Relaxed crystal structures

Y4Ti3O12 (P-1), relaxed in r2SCAN:
{"group": "P-1", "cell": {"a": 6.058, "b": 6.191, "c": 6.46, "alpha": 100.79, "beta": 96.76, "gamma": 100.32}, "sites": [["Y", "2i", 0.2923, 0.1304, 0.6081], ["Y", "2i", 0.3742, 0.698, 0.8697], ["Ti", "1a", 0, 0, 0], ["Ti", "2i", 0.1609, 0.5953, 0.3435], ["O", "2i", -0.0083, 0.6882, 0.8558], ["O", "2i", 0.0828, 0.8908, 0.2875], ["O", "2i", 0.1631, 0.4307, 0.5723], ["O", "2i", 0.3054, 0.0625, 0.9457], ["O", "2i", 0.403, 0.8034, 0.5633], ["O", "2i", 0.4079, 0.5849, 0.1857]]}

Y4Ti3O12 (P1), relaxed in r2SCAN:
{"group": "P1", "cell": {"a": 6.01, "b": 6.252, "c": 6.578, "alpha": 102.45, "beta": 96.16, "gamma": 100.19}, "sites": [["Y", "1a", 0.2923, 0.1304, 0.6081], ["Y", "1a", 0.7028, 0.8724, 0.3814], ["Y", "1a", 0.3864, 0.6982, 0.8555], ["Y", "1a", 0.6334, 0.3017, 0.1182], ["Ti", "1a", 0.0202, 0.9772, 0.0289], ["Ti", "1a", 0.1655, 0.5768, 0.336], ["Ti", "1a", 0.8379, 0.3989, 0.6392], ["O", "1a", 1.0021, 0.6828, 0.854], ["O", "1a", 0.0165, 0.304, 0.1405], ["O", "1a", 0.0914, 0.8987, 0.2807], ["O", "1a", 0.918, 0.1305, 0.6762], ["O", "1a", 0.1805, 0.4341, 0.5574], ["O", "1a", 0.8492, 0.5776, 0.4161], ["O", "1a", 0.3077, 0.0605, 0.9373], ["O", "1a", 0.7033, 0.9363, 0.0464], ["O", "1a", 0.4091, 0.809, 0.556], ["O", "1a", 0.591, 0.2036, 0.4196], ["O", "1a", 0.4129, 0.5877, 0.1721], ["O", "1a", 0.5964, 0.4109, 0.8057]]}

Sc4Ti3O12 (P-1), relaxed in r2SCAN:
{"group": "P-1", "cell": {"a": 5.857, "b": 5.901, "c": 6.172, "alpha": 100.5, "beta": 98.34, "gamma": 99.19}, "sites": [["Sc", "2i", 0.3035, 0.1312, 0.614], ["Sc", "2i", 0.3812, 0.6989, 0.8662], ["Ti", "1a", 0, 0, 0], ["Ti", "2i", 0.1577, 0.6029, 0.3389], ["O", "2i", 0.0161, 0.68, 0.8702], ["O", "2i", 0.0852, 0.9118, 0.3054], ["O", "2i", 0.1753, 0.4252, 0.5743], ["O", "2i", 0.3131, 0.0719, 0.9457], ["O", "2i", 0.4202, 0.8121, 0.5757], ["O", "2i", 0.408, 0.5864, 0.1774]]}

Sc4Ge3O12 (P-1), relaxed in r2SCAN:
{"group": "P-1", "cell": {"a": 5.759, "b": 5.817, "c": 6.175, "alpha": 101.11, "beta": 97.08, "gamma": 99.73}, "sites": [["Sc", "2i", 0.2995, 0.127, 0.6154], ["Sc", "2i", 0.3843, 0.6958, 0.866], ["Ge", "1a", 0, 0, 0], ["Ge", "2i", 0.1544, 0.5952, 0.3381], ["O", "2i", 0.02, 0.6776, 0.8653], ["O", "2i", 0.0833, 0.9024, 0.2908], ["O", "2i", 0.1638, 0.412, 0.5612], ["O", "2i", 0.3063, 0.0681, 0.9523], ["O", "2i", 0.4079, 0.8058, 0.5702], ["O", "2i", 0.4086, 0.5881, 0.1815]]}
